Relaxed surfaces of Mg2ZrIn4 (I4/mmm)

Miller indices refer to the conventional cell with roughly a = 6.4 Å, c = 8.3 Å. A slab's termination, or an adsorbate's site, needn't be the most stable one. Unless it was free, the lattice is the bulk crystal's, which may come from another functional.

A (001) slab (16 In, 8 Mg and 4 Zr atoms), relaxed in r2SCAN+rVV10:
28
Lattice="6.3171 0 0 0 6.3171 0 0 0 31.6833" pbc="T T F"
In 4.75 1.365 8.118
In 4.75 4.952 8.118
Mg 2.033 0 9.049
Mg 0.212 3.159 9.601
Zr 3.253 3.159 9.775
In 4.819 1.515 11.623
In 4.819 4.802 11.623
In 1.69 1.557 11.722
In 1.69 4.76 11.722
Mg 0.069 3.159 13.727
Zr 0.076 0 13.788
Mg 3.244 0 13.775
In 4.811 1.589 15.822
In 4.811 4.728 15.822
In 1.653 1.57 15.862
In 1.653 4.748 15.862
Mg 0.086 3.159 17.908
Zr 3.235 3.159 17.896
Mg 3.227 0 17.957
In 4.849 1.601 19.962
In 4.849 4.716 19.962
In 1.661 1.643 20.06
In 1.661 4.674 20.06
Zr 0.095 0 21.909
Mg 3.371 0 22.082
Mg 5.191 3.159 22.635
In 1.592 1.793 23.565
In 1.592 4.524 23.565

A (101) slab (24 In, 12 Mg and 6 Zr atoms), relaxed in r2SCAN+rVV10:
42
Lattice="6.3171 0 0 0 10.4637 0 0 0 30.1079" pbc="T T F"
In 3.126 10.248 7.585
Mg 4.849 7.398 7.652
In 1.743 7.497 7.747
Mg 0.161 1.519 9.502
In 1.747 4.072 9.728
In 4.905 4.092 9.67
Zr 3.325 1.473 10.016
In 4.952 9.384 10.027
Zr 0.176 6.75 10.086
Mg 3.334 6.569 10.174
In 1.638 9.429 10.185
In 1.7 2.106 12.41
In 4.946 2.143 12.401
Mg 0.179 4.75 12.434
In 1.743 7.428 12.599
In 4.913 7.411 12.6
Mg 3.386 10.007 12.563
Mg 3.326 2.845 14.903
In 1.739 0.203 15.007
Zr 0.17 2.822 14.969
In 1.743 5.447 15.047
In 4.901 5.443 15.037
In 4.898 0.224 15.077
Zr 3.328 8.069 15.115
Mg 0.167 8.046 15.181
Mg 0.227 0.883 17.521
In 1.755 3.48 17.484
In 4.901 3.463 17.485
Mg 3.338 6.141 17.65
In 1.788 8.747 17.683
In 4.859 8.785 17.674
In 4.796 1.462 19.899
Mg 0.175 4.321 19.911
Zr 3.335 4.141 19.998
In 1.794 1.507 20.057
Zr 0.167 9.417 20.068
In 1.747 6.799 20.414
In 4.906 6.819 20.356
Mg 3.32 9.371 20.582
In 4.902 3.394 22.337
Mg 1.691 3.492 22.433
In 6.284 0.642 22.499

A (110) slab (16 In, 8 Mg and 4 Zr atoms), relaxed in r2SCAN+rVV10 with the first 14 atoms held:
28
Lattice="6.1113 0 0 -0.4184 6.097 0 0 0 30.634" pbc="T T F"
In 3.056 0 11.967
In -0.209 3.049 11.967
Zr 2.846 3.049 11.967
In 1.423 1.524 14.2
Mg 4.479 1.524 14.2
Mg 1.214 4.573 14.2
In 4.27 4.573 14.2
Zr 0 0 16.434
In 3.056 0 16.434
In -0.209 3.049 16.434
In 1.423 1.524 18.667
Mg 4.479 1.524 18.667
Mg 1.214 4.573 18.667
In 4.27 4.573 18.667
In 3.056 0 7.335
In -0.209 3.049 7.335
Zr 0 0 7.543
In 1.423 1.524 9.667
Mg 4.475 1.528 9.701
Mg 1.218 4.569 9.701
In 4.27 4.573 9.667
Zr 2.846 3.049 20.836
In 3.056 0 20.968
In -0.209 3.049 20.968
Mg 4.684 1.332 23.24
Mg 1.009 4.765 23.24
In 1.57 1.681 23.261
In 4.123 4.416 23.261

A (112) slab (16 In, 8 Mg and 4 Zr atoms), relaxed in r2SCAN+rVV10:
28
Lattice="6.1113 0 0 0 8.9337 0 0 0 27.194" pbc="T T F"
Mg 1.594 2.285 7.558
In 4.616 2.214 7.716
In 0.171 4.608 8.772
In 0.031 0.129 9.125
Zr 3.224 4.351 9.128
In 1.887 6.762 10.289
Mg 4.903 6.626 10.397
In 1.893 2.172 10.583
Mg 5.016 2.385 10.732
In 3.421 4.437 12.098
Zr 0.445 8.88 12.068
In 3.498 8.886 12.053
Mg 2.031 6.64 13.519
In 5.111 6.622 13.494
Mg 2.071 2.173 13.675
In 5.102 2.155 13.7
In 0.603 4.419 15.141
Zr 3.657 4.413 15.126
In 0.68 8.904 15.096
Mg 5.197 6.852 16.462
In 2.209 6.638 16.611
Mg 5.31 2.159 16.797
In 2.215 2.295 16.905
In 4.071 4.596 18.069
Zr 0.878 8.818 18.066
In 3.931 0.141 18.422
In 5.597 6.681 19.478
Mg 2.507 6.752 19.636

A (101) slab (12 In, 6 Mg and 3 Zr atoms), relaxed in r2SCAN+rVV10 with the first 7 atoms held:
21
Lattice="6.1113 0 0 2.8465 5.408 0 0 0 27.5899" pbc="T T F"
Zr 3.265 1.971 12.536
In 6.321 1.971 12.536
In 4.688 4.675 12.536
Mg 7.744 4.675 12.536
In 3.474 0.253 15.054
In 1.842 2.957 15.054
Mg 4.897 2.957 15.054
Mg 4.371 2.639 7.217
In 7.395 2.644 7.351
In 5.784 5.312 7.351
Zr 8.853 5.345 7.606
Mg 1.613 0.974 9.971
In 4.653 1.005 9.968
In 3.056 3.65 9.968
In 5.23 1.272 17.525
In 3.561 4.035 17.525
Zr 6.622 3.998 17.519
Mg 2.198 1.327 17.831
In 6.397 2.164 20.184
In 4.894 4.653 20.184
Mg 8.062 4.867 20.164

A (321) slab (28 In, 14 Mg and 7 Zr atoms), relaxed in r2SCAN+rVV10 with the first 17 atoms held:
49
Lattice="6.1113 0 0 2.0097 15.8835 0 0 0 27.0024" pbc="T T F"
In 1.423 3.347 11.787
Mg 4.479 3.347 11.787
In 5.484 11.289 11.787
Mg 1.632 0.422 12.644
In 4.688 0.422 12.644
In 2.637 8.363 12.644
Zr 5.693 8.363 12.644
In 5.902 5.438 13.501
In 3.851 13.38 13.501
Mg 6.907 13.38 13.501
In 3.056 2.512 14.359
Zr 6.111 2.512 14.359
Mg 4.061 10.454 14.359
In 7.116 10.454 14.359
Mg 1.214 7.529 15.216
In 4.27 7.529 15.216
In 2.219 15.47 15.216
In 1.768 2.274 7.45
Mg 4.87 1.903 7.689
In 2.606 6.887 8.292
In 6.305 14.899 8.304
Mg 3.152 15.39 8.278
In 6.095 4.329 8.987
Mg 6.324 11.966 8.983
Zr 3.029 4.163 9.273
In 3.288 11.838 9.591
In 1.386 9.318 9.651
Mg 4.512 9.112 9.785
In 3.07 1.232 10.091
In 1.949 14.222 10.809
Mg 1.272 6.314 10.927
In 4.333 6.298 10.896
Zr 4.997 14.151 10.906
In 5.472 12.651 16.048
In 1.413 4.629 16.113
Mg 4.478 4.618 16.085
Zr 2.419 12.568 16.083
Mg 1.623 1.704 16.925
In 4.661 1.704 16.951
In 2.545 9.537 17.053
Zr 2.851 6.692 17.713
Mg 6.898 14.635 17.942
In 5.904 6.729 17.952
In 3.878 14.664 17.965
In 6.93 11.577 18.518
Mg 4.072 11.596 18.582
In 3.022 3.876 18.767
Zr 3.253 0.985 19.409
In 0.211 1.017 19.544

A (211) slab (16 In, 8 Mg and 4 Zr atoms), relaxed in r2SCAN+rVV10 with the first 14 atoms held:
28
Lattice="6.1113 0 0 2.4281 10.1781 0 0 0 24.3653" pbc="T T F"
In 1.423 4.31 10.176
Mg 4.479 4.31 10.176
In 2.637 9.399 10.176
Zr 5.693 9.399 10.176
Mg 1.632 1.571 11.514
In 4.688 1.571 11.514
In 5.902 6.66 11.514
In 3.056 3.921 12.852
Zr 6.111 3.921 12.852
In 4.27 9.01 12.852
Mg 7.325 9.01 12.852
In 6.321 1.181 14.189
Mg 4.479 6.271 14.189
In 7.535 6.271 14.189
In 5.899 4.583 7.434
Mg 4.033 9.9 7.525
In 7.263 9.896 7.55
Zr 2.853 4.64 7.621
In 3.156 1.992 8.742
In 4.252 7.028 8.714
Mg 7.339 7.05 8.746
Zr 2.76 8.629 15.468
Mg 1.844 3.406 15.712
In 4.889 3.753 15.705
In 5.82 8.513 15.787
Mg 4.725 0.876 16.747
In 1.698 0.656 16.873
In 3.211 6.097 16.862

A (312) slab (24 In, 12 Mg and 6 Zr atoms), relaxed in r2SCAN+rVV10 with the first 14 atoms held:
42
Lattice="6.1113 0 0 -0.8368 15.1164 0 0 0 24.9091" pbc="T T F"
Mg 1.632 2.73 11.103
In 4.688 2.73 11.103
Mg 1.214 10.288 11.103
In 4.27 10.288 11.103
Zr 0 5.28 12.004
In 3.056 5.28 12.004
In 2.637 12.838 12.004
In 1.842 0.271 12.905
Mg 4.897 0.271 12.905
In 1.423 7.829 12.905
Mg 4.479 7.829 12.905
In 0.209 2.821 13.806
In -0.209 10.379 13.806
Zr 2.846 10.379 13.806
In 4.393 7.781 7.485
Mg 1.617 0.142 7.574
In 4.904 0.46 7.614
Mg 1.358 7.586 7.655
In 2.695 10.209 8.219
In 3.056 2.67 8.493
Zr -0.353 10.145 8.522
Mg 4.27 5.285 9.018
Mg 4.062 12.755 9.021
In 1.153 4.976 9.131
In 0.985 12.696 9.184
Zr 3.267 0.148 10.22
In -0.241 7.701 10.234
In 0.2 0.052 10.313
Mg 1.233 13.009 14.597
Mg 1.634 5.337 14.708
In 4.699 5.363 14.741
In 4.295 12.954 14.801
Zr 0.442 0.371 15.558
In 2.874 7.929 15.756
In 3.486 0.344 15.874
In 1.395 10.654 16.428
Mg 4.543 10.351 16.482
Mg 4.888 2.842 16.678
In 1.85 2.887 16.66
Zr 3.261 5.499 17.284
In 0.066 13.263 17.4
In 0.22 5.502 17.45

A (321) slab (28 In, 14 Mg and 7 Zr atoms), relaxed in r2SCAN+rVV10 with the first 21 atoms held:
49
Lattice="6.1113 0 0 2.0097 15.8835 0 0 0 26.1451" pbc="T T F"
Zr 2.846 4.182 10.929
In 5.902 4.182 10.929
In 3.851 12.123 10.929
Mg 6.907 12.123 10.929
In 3.056 1.256 11.787
Mg 4.061 9.198 11.787
In 7.116 9.198 11.787
Mg 1.214 6.272 12.644
In 4.27 6.272 12.644
In 2.219 14.214 12.644
Zr 5.275 14.214 12.644
In 1.423 3.347 13.501
Mg 4.479 3.347 13.501
In 5.484 11.289 13.501
Mg 1.632 0.422 14.359
In 4.688 0.422 14.359
In 2.637 8.363 14.359
Zr 5.693 8.363 14.359
In 5.902 5.438 15.216
In 3.851 13.38 15.216
Mg 6.907 13.38 15.216
In 1.318 8.106 7.474
In 5.077 15.753 7.468
Mg 4.399 7.832 7.625
Zr 2.033 15.777 7.599
In 2.268 12.867 8.209
In 3.984 4.943 8.27
Mg 0.861 5.293 8.294
In 1.421 2.15 9.007
In 5.628 10.203 8.961
Mg 4.531 2.102 9.116
Zr 2.578 10.041 9.274
In 6.729 15.027 10.039
In 2.677 7.121 10.087
Mg 3.655 15.048 10.074
In 3.013 2.616 16.036
Mg 4.022 10.508 15.97
Zr 6.064 2.515 16.059
In 7.08 10.433 16.162
In 2.101 15.431 17.046
Mg 1.275 7.46 17.11
In 4.348 7.709 17.084
Zr 2.423 12.576 17.708
In 1.373 4.599 17.827
Mg 4.404 4.823 17.799
In 5.457 12.574 17.94
In 4.477 1.711 18.538
Mg 1.626 1.603 18.587
In 2.825 9.861 18.634

A (312) slab (24 In, 12 Mg and 6 Zr atoms), relaxed in r2SCAN+rVV10 with the first 18 atoms held:
42
Lattice="6.1113 0 0 -0.8368 15.1164 0 0 0 25.8099" pbc="T T F"
In 1.423 5.189 11.103
Mg 4.479 5.189 11.103
In 1.005 12.748 11.103
Mg 4.061 12.748 11.103
In 0.209 0.181 12.004
Zr 3.265 0.181 12.004
In -0.209 7.739 12.004
Mg 1.632 2.73 12.905
In 4.688 2.73 12.905
Mg 1.214 10.288 12.905
In 4.27 10.288 12.905
Zr 0 5.28 13.806
In 3.056 5.28 13.806
In 2.637 12.838 13.806
In 1.842 0.271 14.707
Mg 4.897 0.271 14.707
In 1.423 7.829 14.707
Mg 4.479 7.829 14.707
In 1.563 2.682 7.533
Mg 4.664 2.52 7.688
In -0.131 5.164 8.257
In 5.274 12.401 8.43
Zr 2.938 5.064 8.532
Mg 1.395 0.148 9.102
Mg 1.256 7.728 9.1
In 4.288 7.699 9.183
In 3.625 14.95 9.165
In 2.646 10.24 9.949
In 3.059 2.607 10.231
Zr -0.407 10.186 10.286
In -0.18 10.49 15.521
Zr 2.873 10.392 15.611
In 0.091 2.835 15.719
In 4.641 5.423 16.474
Mg 1.604 5.283 16.57
In 4.326 12.982 16.643
Mg 1.246 12.919 16.726
Zr 0.436 0.417 17.283
In 2.909 7.81 17.36
In 3.492 0.469 17.451
In 1.223 10.111 18.236
Mg 4.495 10.308 18.236

A (314) slab (32 In, 16 Mg and 8 Zr atoms), relaxed in r2SCAN+rVV10 with the first 18 atoms held:
56
Lattice="6.1113 0 0 0.4184 18.879 0 0 0 26.5406" pbc="T T F"
Mg 2.051 8.803 11.828
In 5.106 8.803 11.828
In 2.26 18.242 11.828
Mg 5.316 18.242 11.828
Zr 0.418 1.969 12.549
In 3.474 1.969 12.549
In 0.628 11.409 12.549
Mg 2.051 4.575 13.27
In 5.106 4.575 13.27
In 2.26 14.015 13.27
Mg 5.316 14.015 13.27
In 0.628 7.181 13.992
Zr 3.683 7.181 13.992
In 3.892 16.621 13.992
Mg 2.051 0.348 14.713
In 5.106 0.348 14.713
In 2.26 9.787 14.713
Mg 5.316 9.787 14.713
Mg 1.509 2.677 7.522
In 4.488 2.724 7.645
In 6.17 5.343 8.036
In 3.064 14.643 8.063
Zr 3.128 5.224 8.339
Mg 4.81 7.914 8.714
In 1.712 7.877 8.853
Mg 2.088 17.506 8.923
In 5.076 17.286 9.025
In 6.125 0.993 9.461
In 3.417 10.483 9.481
Zr 0.354 10.423 9.783
In 5.082 13.058 10.159
Mg 2.044 12.955 10.344
In 1.8 3.587 10.388
Mg 4.901 3.655 10.408
In 0.625 15.59 10.965
In 3.457 6.252 11.092
Zr 3.662 15.647 11.122
In 3.936 12.292 15.36
Zr 0.837 12.396 15.426
In 0.575 2.926 15.451
In 5.68 15.063 16.029
Mg 2.564 14.985 16.091
In 2.367 5.549 16.204
Mg 5.471 5.826 16.35
Zr 4.217 17.565 16.845
In 3.62 8.23 16.903
In 1.158 17.606 17.022
In 2.473 1.298 17.677
Mg 2.537 10.734 17.682
Mg 5.489 1.191 17.925
Zr 1.051 3.84 18.14
In 4.169 3.844 18.081
In 4.46 13.031 18.329
In 1.331 13.343 18.326
Mg 5.832 15.844 19.025
In 2.853 15.919 18.963

A (314) slab (32 In, 16 Mg and 8 Zr atoms), relaxed in r2SCAN+rVV10 with the first 21 atoms held:
56
Lattice="6.1113 0 0 0.4184 18.879 0 0 0 25.8193" pbc="T T F"
Mg 2.051 4.575 11.106
In 5.106 4.575 11.106
In 2.26 14.015 11.106
Mg 5.316 14.015 11.106
In 0.628 7.181 11.828
Zr 3.683 7.181 11.828
In 3.892 16.621 11.828
Mg 2.051 0.348 12.549
In 5.106 0.348 12.549
In 2.26 9.787 12.549
Mg 5.316 9.787 12.549
In 0.628 2.954 13.27
Zr 0.837 12.393 13.27
In 3.892 12.393 13.27
In 2.26 5.56 13.992
Mg 5.316 5.56 13.992
Mg 2.469 14.999 13.992
In 5.525 14.999 13.992
In 3.892 8.166 14.713
In 1.046 17.605 14.713
Zr 4.102 17.605 14.713
In 3.134 0.916 7.438
Zr 6.315 10.559 7.691
In 3.202 10.581 7.77
Mg 1.867 13.248 7.964
Mg 4.894 3.412 8.134
In 4.898 13.139 8.133
In 1.818 3.563 8.241
In 0.51 15.761 8.809
In 3.508 6.054 8.983
Zr 3.595 15.68 9.057
Mg 1.876 8.597 9.485
In 4.985 8.744 9.532
Mg 5.284 18.304 9.498
In 2.108 18.241 9.62
Zr 0.431 1.997 10.399
In 0.693 11.452 10.378
In 3.482 1.988 10.477
Mg 5.214 1.417 15.34
Mg 2.435 10.771 15.425
In 5.569 10.82 15.423
In 2.255 1.282 15.463
Zr 0.922 3.891 16.143
In 3.984 4.027 16.331
In 1.252 13.637 16.462
Mg 4.42 14.509 16.754
In 5.681 6.546 16.979
Mg 2.56 6.53 17.145
In 2.262 16.603 17.175
In 5.561 17.994 17.411
Zr 4.276 9.177 17.478
In 1.246 9.105 17.818
In 3.053 11.818 18.082
In 5.665 2.11 18.216
Mg 2.622 2.283 18.316
Mg 5.972 11.758 18.266

A (213) slab (24 In, 12 Mg and 6 Zr atoms), relaxed in r2SCAN+rVV10 with the first 14 atoms held:
42
Lattice="6.1113 0 0 -2.8465 13.7429 0 0 0 25.8994" pbc="T T F"
Mg 2.051 3.868 11.463
In 5.106 3.868 11.463
In 0.628 10.74 11.463
In 0.628 6.384 12.454
Zr 3.683 6.384 12.454
Mg -0.796 13.256 12.454
In 2.26 13.256 12.454
In 0.628 2.029 13.445
Mg -0.796 8.9 13.445
In 2.26 8.9 13.445
Mg -0.796 4.545 14.436
In 2.26 4.545 14.436
In -2.219 11.416 14.436
Zr 0.837 11.416 14.436
In -0.061 0.677 7.33
Mg -1.294 7.563 7.528
In 1.671 7.615 7.66
In 3.363 10.169 8.243
Mg 4.915 3.41 8.488
In 1.763 3.245 8.582
Zr 0.309 10.041 8.595
In 3.308 5.711 9.271
In -1.076 12.599 9.337
Mg 2.002 12.532 9.399
In 3.456 1.327 10.318
Zr 0.382 1.356 10.507
In -1.023 8.191 10.464
Mg 2.088 8.268 10.496
Mg 5.299 0.27 15.299
In 2.268 0.198 15.407
In 3.847 7.015 15.439
Zr 0.87 2.672 16.39
In 3.927 2.741 16.526
Mg 2.587 9.659 16.529
In -0.516 9.641 16.561
In 1.186 12.209 17.298
In -0.454 5.179 17.542
Mg 2.548 5.073 17.707
In 1.228 7.679 18.232
Zr 4.237 7.667 18.221
In 5.601 0.829 18.268
Mg 2.481 0.905 18.382

A (213) slab (24 In, 12 Mg and 6 Zr atoms), relaxed in r2SCAN+rVV10 with the first 21 atoms held:
42
Lattice="6.1113 0 0 -2.8465 13.7429 0 0 0 27.8811" pbc="T T F"
In 3.474 5.708 11.463
In -1.005 12.579 11.463
Mg 2.051 12.579 11.463
Zr 0.418 1.352 12.454
In 3.474 1.352 12.454
In -1.005 8.224 12.454
Mg 2.051 8.224 12.454
Mg 2.051 3.868 13.445
In 5.106 3.868 13.445
In 0.628 10.74 13.445
In 0.628 6.384 14.436
Zr 3.683 6.384 14.436
Mg -0.796 13.256 14.436
In 2.26 13.256 14.436
In 0.628 2.029 15.427
Mg -0.796 8.9 15.427
In 2.26 8.9 15.427
Mg -0.796 4.545 16.418
In 2.26 4.545 16.418
In -2.219 11.416 16.418
Zr 0.837 11.416 16.418
Mg 1.511 2.684 7.498
In 4.559 2.628 7.673
In 0.106 5.235 8.249
Zr 3.176 5.016 8.616
Mg -1.27 7.676 9.289
In 1.761 7.655 9.371
In -0.002 0.848 9.547
In 3.422 10.174 10.32
In 1.865 3.176 10.476
Mg 4.983 3.399 10.546
Zr 0.369 10.043 10.612
Mg 5.204 0.365 17.255
In 2.229 0.132 17.426
In 3.642 7.061 17.423
Zr 0.937 2.636 18.306
Mg 2.378 9.433 18.512
In 3.998 3.014 18.6
In -0.897 10.192 18.817
In 1.434 12.188 19.296
In 5.697 0.878 20.187
Mg 2.621 0.965 20.285

A (323) slab (32 In, 16 Mg and 8 Zr atoms), relaxed in r2SCAN+rVV10 with the first 21 atoms held:
56
Lattice="10.4637 0 0 1.4181 10.7307 0 0 0 26.1174" pbc="T T F"
Mg 3.814 0.426 11.206
Zr 9.046 0.426 11.206
In 4.523 5.791 11.206
In 9.755 5.791 11.206
In 1.198 1.82 11.947
In 6.43 1.82 11.947
Mg 7.139 7.186 11.947
Zr 3.814 3.215 12.688
Mg 9.046 3.215 12.688
In 4.523 8.58 12.688
In 9.755 8.58 12.688
In 1.198 4.609 13.429
In 6.43 4.609 13.429
Mg 1.907 9.975 13.429
In 3.105 0.639 14.17
In 8.336 0.639 14.17
Mg 3.814 6.004 14.17
Zr 9.046 6.004 14.17
Mg 5.721 2.033 14.912
In 1.198 7.398 14.912
In 6.43 7.398 14.912
Mg 3.366 9.624 7.539
In 2.269 4.04 7.586
Mg 5.039 5.761 8.148
In 10.017 0.227 8.248
In 4.504 0.135 8.308
Zr 10.325 5.535 8.381
In 7.555 4.233 8.458
In 7.736 7.162 8.706
In 2.446 7.014 8.826
Mg 7.18 1.368 8.883
In 4.583 3.013 9.373
Mg 10.359 8.401 9.527
In 9.938 2.887 9.6
Zr 5.152 8.371 9.75
Mg 1.952 4.466 10.514
In 2.543 9.658 10.53
In 7.795 9.718 10.514
In 3.095 3.382 15.632
Zr 3.853 8.816 15.586
Mg 8.99 8.823 15.611
In 8.289 3.483 15.83
Mg 10.953 4.796 16.328
In 6.45 10.215 16.502
In 11.723 10.101 16.581
Zr 7.693 0.827 17.126
Mg 5.634 4.64 17.157
In 8.287 6.296 17.226
Mg 2.389 0.752 17.348
In 3.067 6.449 17.29
Mg 5.698 7.706 17.85
In 10.335 2.306 17.885
In 4.993 1.985 18.21
Zr 2.485 3.783 18.427
In 9.535 8.862 18.598
In 10.968 6.007 19.063

A (215) slab (64 In, 32 Mg and 16 Zr atoms), relaxed in r2SCAN+rVV10 with the first 34 atoms held:
112
Lattice="10.824 0 0 -3.2143 21.4081 0 0 0 26.4923" pbc="T T F"
In 5.884 1.457 11.81
In -0.331 6.809 11.81
Mg 5.081 6.809 11.81
In 4.277 12.161 11.81
In -1.938 17.513 11.81
Mg 3.474 17.513 11.81
Mg 3.238 2.804 12.528
In 8.65 2.804 12.528
In 2.434 8.156 12.528
Zr 7.846 8.156 12.528
Mg 1.63 13.508 12.528
In 7.042 13.508 12.528
In 0.827 18.86 12.528
Zr 6.239 18.86 12.528
In 0.591 4.152 13.246
Mg -0.213 9.504 13.246
In 5.199 9.504 13.246
In -1.017 14.856 13.246
Mg -1.82 20.208 13.246
In 3.592 20.208 13.246
Zr 4.159 0.147 13.964
In 9.571 0.147 13.964
In 3.356 5.499 13.964
Mg 8.768 5.499 13.964
Zr 2.552 10.851 13.964
In 7.964 10.851 13.964
In 1.748 16.203 13.964
Mg 7.16 16.203 13.964
In 1.512 1.494 14.683
Mg 6.924 1.494 14.683
In 6.121 6.846 14.683
In -0.095 12.198 14.683
Mg 5.317 12.198 14.683
In 4.514 17.55 14.683
Mg 8.336 9.636 7.726
In 1.859 15.185 7.718
In 3.446 4.554 7.792
In 2.875 9.712 8.112
In 1.244 20.409 8.106
Mg 6.34 5.499 8.309
Mg 4.721 16.21 8.323
Zr 1.869 0.233 8.423
Zr 0.266 10.934 8.397
Mg 4.711 1.9 8.517
In 5.574 10.938 8.459
Mg 3.116 12.589 8.519
In 7.135 0.192 8.622
In 8.5 12.409 8.805
In 10.082 1.59 8.928
In 2.199 17.809 9.063
In 3.79 7.174 9.165
Mg 0.902 7.823 9.24
Mg -0.648 18.568 9.349
In 6.59 8.222 9.597
In 4.99 18.997 9.604
In 1.977 2.826 9.772
Zr 7.528 2.863 9.805
In 0.371 13.534 9.762
Zr 5.929 13.569 9.791
Mg -0.512 4.408 9.95
Mg -2.111 15.112 9.999
In -2.984 20.163 10.279
In -1.271 9.522 10.433
In 4.952 4.129 10.613
In 3.341 14.821 10.601
In 3.154 0.105 11.039
In 7.749 5.54 11.02
In 1.566 10.802 11.026
In 6.129 16.253 11.023
Mg 8.595 0.156 11.147
Mg 6.989 10.863 11.074
Zr 2.293 5.479 11.172
Zr 0.704 16.183 11.159
Mg -0.872 17.318 15.149
In 4.382 2.834 15.276
In 8.929 8.155 15.314
In 2.687 13.557 15.311
In 7.223 18.887 15.345
Zr 9.725 2.825 15.351
Mg 3.442 8.117 15.374
Zr 8.171 13.605 15.443
Mg 1.928 18.977 15.464
In 7.052 4.198 15.969
In -0.734 20.218 15.97
In 5.457 14.938 16.136
In 0.924 9.549 16.169
Mg 1.537 4.136 16.292
In 0.037 14.684 16.716
Zr 2.68 16.199 16.749
Zr 4.336 5.364 16.806
In 9.8 5.475 16.931
In 3.95 10.629 16.926
In 5.597 0.194 17.158
Mg 6.87 9.393 17.19
In -1.593 11.17 17.22
In 8.111 16.115 17.236
Mg 5.463 20.429 17.229
In 0.384 0.678 17.508
In 6.416 12.356 17.525
In 1.688 6.817 17.608
In 8.185 1.877 17.673
Mg 7.143 6.512 17.945
Mg 5.518 17.411 17.881
Zr -0.981 8.285 17.999
In 0.194 17.686 18.043
Zr -2.485 19.016 17.97
In 3.214 2.414 18.061
Mg 3.638 13.537 18.121
In 4.48 7.965 18.155
In 2.997 18.828 18.188
Mg 5.909 3.334 18.617
Mg -0.033 20.819 18.748

A (100) slab (16 In, 8 Mg and 4 Zr atoms), relaxed in r2SCAN+rVV10:
28
Lattice="6.3171 0 0 0 8.3416 0 0 0 27.6341" pbc="T T F"
In 1.651 1.946 7.586
In 4.666 1.946 7.586
Mg 3.159 8.027 8.847
Mg 3.159 4.216 9.066
Zr 0 0.142 9.168
In 1.537 6.268 10.544
In 4.78 6.268 10.544
In 1.616 2.117 10.678
In 4.701 2.117 10.678
Mg 0 0.064 12.243
Mg 0 4.227 12.241
Zr 3.159 4.223 12.255
In 1.584 6.33 13.765
In 4.733 6.33 13.765
In 1.575 2.159 13.869
In 4.743 2.159 13.869
Zr 0 0.052 15.379
Mg 3.159 0.056 15.394
Mg 3.159 4.234 15.391
In 1.542 6.288 16.956
In 4.775 6.288 16.956
In 1.621 2.097 17.09
In 4.696 2.097 17.09
Zr 3.159 4.313 18.466
Mg 0 0.045 18.568
Mg 0 3.856 18.787
In 1.507 6.117 20.048
In 4.81 6.117 20.048

A (301) slab (48 In, 24 Mg and 12 Zr atoms), relaxed in r2SCAN+rVV10:
84
Lattice="6.3171 0 0 0 25.8099 0 0 0 27.2499" pbc="T T F"
Mg 5.617 24.451 7.647
In 4.357 21.938 7.777
In 6.128 19.269 8.076
In 3.142 6.478 8.215
In 1.675 9.391 8.611
Mg 6.297 3.341 8.732
Zr 3.128 3.497 8.71
In 4.543 9.333 8.666
Mg 3.116 16.235 8.684
Zr 6.267 16.352 8.693
In 1 22.065 8.681
In 1.558 0.856 9.236
In 4.668 0.931 9.284
In 1.539 13.784 9.301
In 4.683 13.773 9.267
Mg 6.302 7.129 9.392
Mg 2.957 20.024 9.47
Mg 3.166 24.115 9.97
Mg 6.275 11.354 10.183
Zr 3.117 11.35 10.494
Zr 0.024 24.286 10.489
In 4.7 17.89 10.639
In 1.572 4.993 10.676
In 4.694 5.004 10.672
In 1.508 17.831 10.67
In 4.755 21.792 11.256
Mg 3.11 2.479 11.548
In 1.524 8.988 11.635
Mg 6.205 15.369 11.559
In 4.743 9.048 11.71
In 1.669 21.983 11.69
In 4.675 0.031 12.38
In 1.625 25.77 12.434
In 4.758 12.862 12.498
In 1.515 12.96 12.451
Zr 6.297 6.632 12.71
Zr 3.139 19.518 12.681
Mg 6.297 19.564 12.749
Mg 3.138 6.636 12.823
Mg 6.136 23.448 13.546
In 1.559 4.133 13.631
In 4.718 4.134 13.619
In 1.559 17.013 13.612
In 4.717 17.063 13.638
Mg 2.977 10.629 13.704
Mg 6.296 1.631 14.427
Zr 3.139 1.635 14.54
Mg 3.139 14.513 14.501
Zr 6.297 14.558 14.569
In 4.783 8.306 14.815
In 4.673 21.116 14.798
In 1.599 21.214 14.752
In 1.516 8.235 14.869
In 1.585 25.029 15.54
In 4.828 12.094 15.56
In 4.682 25.088 15.615
Mg 6.268 5.787 15.702
Mg 3.047 18.708 15.691
In 1.596 12.285 15.994
In 1.536 3.262 16.578
In 4.731 3.273 16.574
In 1.541 16.186 16.611
In 4.666 16.245 16.58
Zr 3.182 9.791 16.761
Zr 6.276 22.727 16.756
Mg 3.117 22.722 17.067
Mg 0.007 9.962 17.28
Mg 6.116 14.053 17.78
Mg 3.144 1.137 17.857
In 4.697 20.292 17.949
In 1.509 7.336 17.966
In 4.716 7.411 18.014
In 1.524 20.304 17.983
Zr 6.287 4.77 18.54
Mg 3.139 4.926 18.518
In 4.159 12.012 18.568
Zr 3.108 17.725 18.557
Mg 6.274 17.842 18.566
In 1.385 24.744 18.584
In 4.833 24.685 18.639
In 6.3 1.789 19.035
In 2.97 14.808 19.174
In 1.199 12.139 19.473
Mg 2.458 9.626 19.603
